Relaxed structures from a DFT study of interstitial Li at the In core of the Lomer edge dislocation in InP (F-43m)

They can include metastable forms and reference structures, such as a clean host or a free molecule. Learned potentials proposed many of the starting structures, and made any amorphous part.

The defect in the dipole's cell (In280LiP280, net moment 0.5 μB), relaxed in r2SCAN:
561
Lattice="20.6708 -20.9767 -2.0937 20.6722 20.9767 2.0832 0 0 16.707" pbc="T T T"
In 20.703 -18.761 -0.006
P 22.86 -17.255 -0.007
P 18.734 -17.202 -0.005
In 21.267 -12.77 -0.006
In 25.399 -12.803 -0.007
In 17.212 -12.653 -0.005
In 13.132 -12.457 -0.004
P 27.554 -11.351 -0.008
P 23.349 -11.26 -0.007
P 19.281 -11.2 -0.005
P 11.021 -11.101 -0.003
P 15.232 -11.104 -0.004
In 13.102 -6.994 -0.003
In 8.933 -6.923 -0.003
In 17.195 -6.83 -0.005
In 21.204 -6.74 -0.006
In 25.362 -6.734 -0.007
In 29.588 -6.656 -0.008
In 33.798 -6.656 -0.008
P 11.037 -5.541 -0.003
P 6.93 -5.428 -0.003
P 15.093 -5.414 -0.004
P 19.121 -5.222 -0.005
P 23.236 -5.223 -0.006
P 27.417 -5.175 -0.007
P 35.967 -5.176 -0.01
P 31.692 -5.067 -0.008
Li 13.008 -3.963 -0.004
In 9.614 -1.232 -0.003
In 12.347 -1.105 -0.003
In 1.561 -0.764 -0.001
In 5.707 -0.842 -0.002
In 16.323 -0.841 -0.004
In 20.481 -0.761 -0.005
In 24.689 -0.732 -0.006
In 38.697 -0.733 -0.011
In 28.96 -0.648 -0.008
In 34.426 -0.649 -0.009
P 20.23 -20.205 2.082
In 23.125 -15.782 2.082
In 19.009 -15.741 2.083
P 25.281 -14.312 2.081
P 21.113 -14.244 2.082
P 17.117 -14.083 2.083
In 19.298 -9.752 2.08
In 23.369 -9.758 2.082
In 27.551 -9.8 2.08
In 11.014 -9.707 2.088
In 15.228 -9.711 2.088
P 8.926 -8.319 2.086
P 13.124 -8.345 2.102
P 25.454 -8.255 2.081
P 17.265 -8.248 2.083
P 21.314 -8.218 2.083
P 29.62 -8.212 2.08
In 10.969 -4.144 2.144
In 7.036 -4.017 2.091
In 18.915 -3.763 2.089
In 23.024 -3.737 2.083
In 27.269 -3.66 2.081
In 36.118 -3.661 2.079
In 31.694 -3.513 2.08
P 9.053 -2.577 2.088
P 12.962 -2.596 2.058
P 5.242 -2.274 2.088
P 16.808 -2.262 2.092
P 20.887 -2.214 2.084
P 25.048 -2.203 2.083
P 38.338 -2.204 2.078
P 29.364 -2.111 2.081
P 34.023 -2.112 2.08
In 8.505 2.014 2.087
In 13.535 2.032 2.093
In 4.211 2.187 2.088
In 17.833 2.189 2.084
In 22.013 2.218 2.084
In 26.095 2.255 2.082
In 37.292 2.253 2.078
In 29.915 2.756 2.082
In 33.47 2.753 2.079
P 11.022 3.212 2.085
P 6.461 3.613 2.086
P 15.586 3.618 2.086
P 19.855 3.721 2.083
P 23.982 3.777 2.083
P 27.809 4.072 2.082
P 35.577 4.07 2.078
P 31.694 4.47 2.08
In 8.945 8.011 2.086
In 13.099 8.013 2.086
In 17.317 8.175 2.085
In 21.449 8.208 2.083
In 25.506 8.332 2.082
In 29.581 8.522 2.08
P 11.022 9.605 2.085
P 15.161 9.626 2.085
P 19.365 9.717 2.084
P 23.433 9.778 2.082
P 27.485 9.88 2.081
In 25.521 14.143 2.081
In 17.352 14.242 2.084
In 21.508 14.236 2.083
P 23.588 15.749 2.082
P 19.476 15.753 2.083
In 15.034 -4.009 2.156
In 20.703 -18.761 4.17
P 22.86 -17.256 4.169
P 18.734 -17.202 4.171
In 21.266 -12.769 4.169
In 25.399 -12.804 4.169
In 17.213 -12.653 4.173
In 13.131 -12.454 4.174
P 27.554 -11.351 4.169
P 23.35 -11.26 4.17
P 19.281 -11.198 4.168
P 11.02 -11.102 4.177
P 15.234 -11.105 4.177
In 8.933 -6.927 4.184
In 13.096 -6.929 4.182
In 17.206 -6.839 4.181
In 21.212 -6.741 4.173
In 25.366 -6.735 4.17
In 29.589 -6.655 4.169
In 33.798 -6.655 4.168
P 11.018 -5.559 4.202
P 15.116 -5.451 4.203
P 6.927 -5.433 4.178
P 19.132 -5.227 4.175
P 23.242 -5.223 4.171
P 27.42 -5.175 4.17
P 35.967 -5.175 4.167
P 31.693 -5.067 4.168
In 9.636 -1.226 4.178
In 12.375 -1.215 4.177
In 1.564 -0.763 4.176
In 5.716 -0.841 4.178
In 16.328 -0.831 4.186
In 20.481 -0.761 4.174
In 24.69 -0.732 4.171
In 38.698 -0.733 4.166
In 28.96 -0.648 4.169
In 34.427 -0.65 4.168
P 7.933 0.621 4.175
P 14.105 0.61 4.165
P 3.751 0.743 4.176
P 18.295 0.746 4.173
P 22.486 0.774 4.172
P 26.695 0.838 4.17
P 36.692 0.837 4.167
P 30.575 1.377 4.17
P 32.809 1.374 4.167
In 11.022 4.809 4.176
In 6.656 5.107 4.175
In 15.388 5.111 4.176
In 19.591 5.196 4.172
In 23.708 5.24 4.171
In 27.695 5.505 4.17
In 35.691 5.501 4.167
In 31.693 5.82 4.169
P 8.921 6.443 4.174
P 13.123 6.444 4.173
P 17.435 6.665 4.173
P 21.601 6.733 4.171
P 25.598 6.899 4.17
P 29.589 7.134 4.169
P 33.798 7.133 4.169
In 11.022 11.169 4.174
In 15.164 11.178 4.174
In 19.346 11.219 4.172
In 23.416 11.224 4.171
In 27.495 11.284 4.168
P 17.261 12.721 4.173
P 25.444 12.725 4.17
P 13.095 12.765 4.174
P 21.399 12.758 4.172
In 19.693 17.239 4.172
In 23.805 17.212 4.172
P 21.829 18.76 4.171
P 20.23 -20.205 6.259
In 23.125 -15.782 6.257
In 19.009 -15.741 6.26
P 25.281 -14.312 6.257
P 21.114 -14.243 6.257
P 17.118 -14.083 6.26
In 19.304 -9.758 6.261
In 23.372 -9.758 6.259
In 27.553 -9.8 6.257
In 11.018 -9.698 6.264
In 15.223 -9.701 6.263
P 8.917 -8.332 6.268
P 13.123 -8.334 6.266
P 17.275 -8.259 6.265
P 25.456 -8.255 6.258
P 21.318 -8.22 6.26
P 29.621 -8.212 6.257
In 11.02 -4.126 6.276
In 7.055 -4.011 6.266
In 14.986 -4.007 6.277
In 18.906 -3.761 6.263
In 23.022 -3.736 6.26
In 27.269 -3.66 6.258
In 36.119 -3.66 6.256
In 31.694 -3.512 6.257
P 9.071 -2.579 6.265
P 12.97 -2.578 6.256
P 5.25 -2.276 6.264
P 16.794 -2.276 6.264
P 20.885 -2.216 6.261
P 25.048 -2.204 6.259
P 38.339 -2.204 6.254
P 29.364 -2.111 6.257
P 34.023 -2.112 6.256
In 8.506 2.014 6.265
In 13.532 2.008 6.26
In 4.211 2.187 6.265
In 17.833 2.19 6.262
In 22.012 2.218 6.26
In 26.095 2.255 6.259
In 37.292 2.253 6.255
In 29.915 2.756 6.259
In 33.47 2.753 6.255
P 11.023 3.207 6.261
P 6.461 3.613 6.263
P 15.579 3.607 6.258
P 19.855 3.722 6.261
P 23.981 3.777 6.259
P 27.808 4.072 6.258
P 35.577 4.069 6.255
P 31.694 4.47 6.257
In 8.946 8.011 6.263
In 13.099 8.012 6.262
In 17.316 8.173 6.263
In 21.449 8.208 6.259
In 25.506 8.332 6.257
In 29.58 8.523 6.259
P 11.022 9.604 6.262
P 15.161 9.626 6.262
P 19.365 9.716 6.261
P 23.432 9.778 6.259
P 27.485 9.881 6.256
In 25.518 14.145 6.26
In 17.351 14.243 6.261
In 21.507 14.237 6.26
P 23.584 15.75 6.26
P 19.474 15.753 6.26
In 20.704 -18.761 8.347
P 22.86 -17.255 8.346
P 18.735 -17.203 8.348
In 21.269 -12.773 8.348
In 25.4 -12.804 8.346
In 17.212 -12.651 8.348
In 13.131 -12.454 8.35
P 27.555 -11.352 8.345
P 23.351 -11.261 8.347
P 19.285 -11.204 8.348
P 15.233 -11.104 8.349
In 17.197 -6.832 8.349
In 21.21 -6.741 8.348
In 25.366 -6.734 8.346
In 29.589 -6.655 8.345
In 33.799 -6.655 8.345
P 19.131 -5.227 8.349
P 23.241 -5.223 8.347
P 27.42 -5.175 8.347
P 35.967 -5.175 8.344
P 31.693 -5.067 8.345
In 16.324 -0.837 8.35
In 20.48 -0.76 8.348
In 24.69 -0.732 8.348
In 38.698 -0.733 8.343
In 28.96 -0.648 8.346
In 34.427 -0.649 8.345
P 14.108 0.616 8.35
P 18.292 0.743 8.348
P 22.486 0.774 8.348
P 26.695 0.838 8.347
P 36.692 0.837 8.343
P 30.575 1.377 8.347
P 32.808 1.374 8.344
In 15.384 5.101 8.349
In 19.59 5.197 8.349
In 23.707 5.24 8.347
In 27.693 5.504 8.347
In 35.691 5.502 8.343
In 31.693 5.821 8.345
P 13.122 6.442 8.35
P 17.43 6.66 8.349
P 21.601 6.734 8.348
P 25.597 6.899 8.345
P 29.588 7.133 8.346
P 33.798 7.133 8.345
In 19.345 11.219 8.349
In 23.414 11.223 8.348
In 27.489 11.278 8.348
P 17.26 12.722 8.349
P 25.441 12.724 8.348
P 21.398 12.758 8.348
In 19.695 17.24 8.349
In 23.811 17.214 8.348
P 21.832 18.76 8.348
P 11.021 -11.101 8.351
In 8.942 -6.919 8.351
In 13.095 -6.924 8.351
P 11.021 -5.547 8.35
P 6.929 -5.433 8.351
P 15.112 -5.44 8.35
In 9.65 -1.217 8.35
In 12.39 -1.219 8.35
In 1.565 -0.763 8.353
In 5.719 -0.841 8.352
P 7.933 0.62 8.351
P 3.752 0.742 8.352
In 11.023 4.806 8.35
In 6.656 5.106 8.351
P 8.922 6.441 8.351
In 11.023 11.169 8.351
In 15.164 11.177 8.35
P 13.095 12.765 8.35
P 20.23 -20.204 10.436
In 23.125 -15.782 10.435
In 19.009 -15.741 10.436
P 25.281 -14.312 10.435
P 21.114 -14.243 10.438
P 17.118 -14.083 10.436
In 19.304 -9.758 10.435
In 23.372 -9.759 10.435
In 27.553 -9.8 10.434
In 11.018 -9.698 10.437
In 15.223 -9.701 10.436
P 8.917 -8.332 10.434
P 13.123 -8.334 10.435
P 17.275 -8.259 10.433
P 25.456 -8.255 10.435
P 21.317 -8.22 10.435
P 29.621 -8.212 10.433
In 11.02 -4.126 10.425
In 7.055 -4.012 10.437
In 14.986 -4.008 10.424
In 18.906 -3.761 10.434
In 23.022 -3.736 10.435
In 27.269 -3.66 10.435
In 36.119 -3.66 10.432
In 31.694 -3.512 10.434
P 9.071 -2.58 10.435
P 12.97 -2.579 10.445
P 5.25 -2.276 10.439
P 16.794 -2.276 10.435
P 20.884 -2.216 10.436
P 25.048 -2.204 10.436
P 38.339 -2.204 10.431
P 29.364 -2.111 10.434
P 34.023 -2.112 10.433
In 8.506 2.014 10.437
In 13.533 2.007 10.439
In 4.211 2.187 10.44
In 17.832 2.191 10.435
In 22.013 2.219 10.436
In 26.095 2.255 10.435
In 37.292 2.253 10.432
In 29.915 2.756 10.435
In 33.47 2.753 10.432
P 11.023 3.207 10.439
P 6.461 3.613 10.44
P 15.579 3.607 10.441
P 19.855 3.722 10.437
P 23.982 3.778 10.436
P 27.808 4.072 10.435
P 35.577 4.07 10.432
P 31.694 4.47 10.434
In 8.946 8.01 10.438
In 13.099 8.011 10.438
In 17.315 8.173 10.436
In 21.448 8.208 10.436
In 25.502 8.328 10.436
In 29.581 8.524 10.434
P 11.022 9.604 10.438
P 15.161 9.626 10.438
P 19.364 9.716 10.436
P 23.431 9.777 10.436
P 27.481 9.874 10.434
In 25.52 14.146 10.435
In 17.352 14.243 10.438
In 21.507 14.237 10.437
P 23.586 15.75 10.436
P 19.475 15.754 10.437
In 20.703 -18.761 12.524
P 22.86 -17.255 12.523
P 18.734 -17.202 12.525
In 21.266 -12.769 12.526
In 25.399 -12.804 12.523
In 17.213 -12.653 12.524
In 13.131 -12.455 12.526
P 27.554 -11.351 12.522
P 23.35 -11.26 12.524
P 19.281 -11.198 12.528
P 11.02 -11.102 12.524
P 15.234 -11.106 12.522
In 8.933 -6.928 12.518
In 13.097 -6.93 12.519
In 17.207 -6.839 12.518
In 21.212 -6.741 12.523
In 25.366 -6.735 12.523
In 29.589 -6.655 12.522
In 33.798 -6.655 12.522
P 11.018 -5.561 12.499
P 15.116 -5.452 12.497
P 6.928 -5.433 12.525
P 19.132 -5.227 12.522
P 23.242 -5.223 12.523
P 27.42 -5.175 12.523
P 35.967 -5.175 12.521
P 31.693 -5.067 12.522
In 9.635 -1.226 12.523
In 12.375 -1.216 12.523
In 1.564 -0.763 12.529
In 5.715 -0.841 12.525
In 16.328 -0.831 12.514
In 20.481 -0.761 12.523
In 24.69 -0.732 12.524
In 38.698 -0.733 12.519
In 28.96 -0.648 12.523
In 34.427 -0.649 12.521
P 7.932 0.62 12.527
P 14.104 0.609 12.535
P 3.75 0.743 12.529
P 18.295 0.746 12.524
P 22.486 0.774 12.525
P 26.694 0.838 12.524
P 36.692 0.837 12.52
P 30.575 1.377 12.523
P 32.808 1.374 12.52
In 11.022 4.809 12.525
In 6.656 5.107 12.527
In 15.388 5.111 12.523
In 19.59 5.196 12.526
In 23.707 5.24 12.525
In 27.694 5.505 12.524
In 35.691 5.502 12.52
In 31.693 5.821 12.522
P 8.921 6.443 12.527
P 13.123 6.444 12.526
P 17.434 6.665 12.525
P 21.6 6.733 12.525
P 25.597 6.899 12.526
P 29.588 7.133 12.522
P 33.798 7.133 12.521
In 11.023 11.169 12.527
In 15.164 11.177 12.526
In 19.345 11.219 12.525
In 23.414 11.223 12.524
In 27.489 11.277 12.521
P 17.26 12.722 12.526
P 25.441 12.724 12.522
P 13.095 12.765 12.527
P 21.397 12.758 12.524
In 19.695 17.24 12.525
In 23.811 17.214 12.523
P 21.832 18.76 12.524
In 15.033 -4.008 14.543
P 20.228 -20.204 14.612
In 23.125 -15.782 14.612
In 19.009 -15.741 14.613
P 25.281 -14.312 14.611
P 21.114 -14.244 14.613
P 17.118 -14.083 14.613
In 19.298 -9.752 14.616
In 23.369 -9.758 14.612
In 27.551 -9.8 14.611
In 11.015 -9.707 14.613
In 15.228 -9.712 14.611
P 8.926 -8.32 14.616
P 13.124 -8.345 14.6
P 25.454 -8.255 14.612
P 17.265 -8.249 14.615
P 21.314 -8.218 14.613
P 29.62 -8.211 14.61
In 10.969 -4.146 14.555
In 7.037 -4.016 14.611
In 18.915 -3.763 14.609
In 23.023 -3.737 14.612
In 27.269 -3.66 14.612
In 36.118 -3.661 14.609
In 31.694 -3.513 14.61
P 9.054 -2.577 14.614
P 12.961 -2.596 14.643
P 5.242 -2.274 14.615
P 16.808 -2.263 14.608
P 20.887 -2.214 14.613
P 25.048 -2.203 14.613
P 38.338 -2.204 14.608
P 29.364 -2.111 14.611
P 34.023 -2.112 14.61
In 8.505 2.014 14.615
In 13.535 2.032 14.606
In 4.211 2.187 14.617
In 17.833 2.189 14.613
In 22.013 2.218 14.613
In 26.095 2.255 14.612
In 37.292 2.253 14.608
In 29.915 2.756 14.612
In 33.47 2.753 14.609
P 11.022 3.212 14.616
P 6.461 3.613 14.617
P 15.585 3.618 14.613
P 19.855 3.721 14.615
P 23.981 3.777 14.613
P 27.808 4.072 14.612
P 35.577 4.069 14.608
P 31.694 4.47 14.61
In 8.946 8.011 14.616
In 13.099 8.013 14.614
In 17.317 8.174 14.614
In 21.449 8.208 14.613
In 25.506 8.332 14.614
In 29.58 8.523 14.61
P 11.022 9.605 14.616
P 15.161 9.626 14.615
P 19.365 9.717 14.614
P 23.432 9.778 14.613
P 27.485 9.881 14.614
In 25.518 14.145 14.61
In 17.351 14.242 14.614
In 21.506 14.236 14.613
P 23.584 15.749 14.611
P 19.474 15.753 14.613
P 7.923 0.622 16.705
P 14.127 0.645 16.703
P 3.746 0.744 16.706
P 18.289 0.74 16.702
P 22.485 0.774 16.702
P 26.694 0.838 16.701
P 36.692 0.837 16.697
P 30.575 1.377 16.7
P 32.808 1.374 16.697
In 11.023 4.811 16.704
In 6.656 5.107 16.705
In 15.388 5.111 16.703
In 19.591 5.197 16.703
In 23.708 5.24 16.701
In 27.694 5.505 16.701
In 35.691 5.501 16.697
In 31.693 5.82 16.699
P 8.921 6.444 16.704
P 13.123 6.445 16.704
P 17.434 6.666 16.703
P 21.601 6.734 16.702
P 25.598 6.899 16.702
P 29.589 7.134 16.699
P 33.798 7.133 16.698
In 11.022 11.169 16.704
In 15.164 11.178 16.704
In 19.346 11.219 16.702
In 23.416 11.224 16.701
In 27.495 11.284 16.702
P 17.261 12.722 16.703
P 25.444 12.725 16.699
P 13.095 12.765 16.704
P 21.399 12.758 16.701
In 19.693 17.239 16.702
In 23.805 17.212 16.7
P 21.829 18.76 16.701
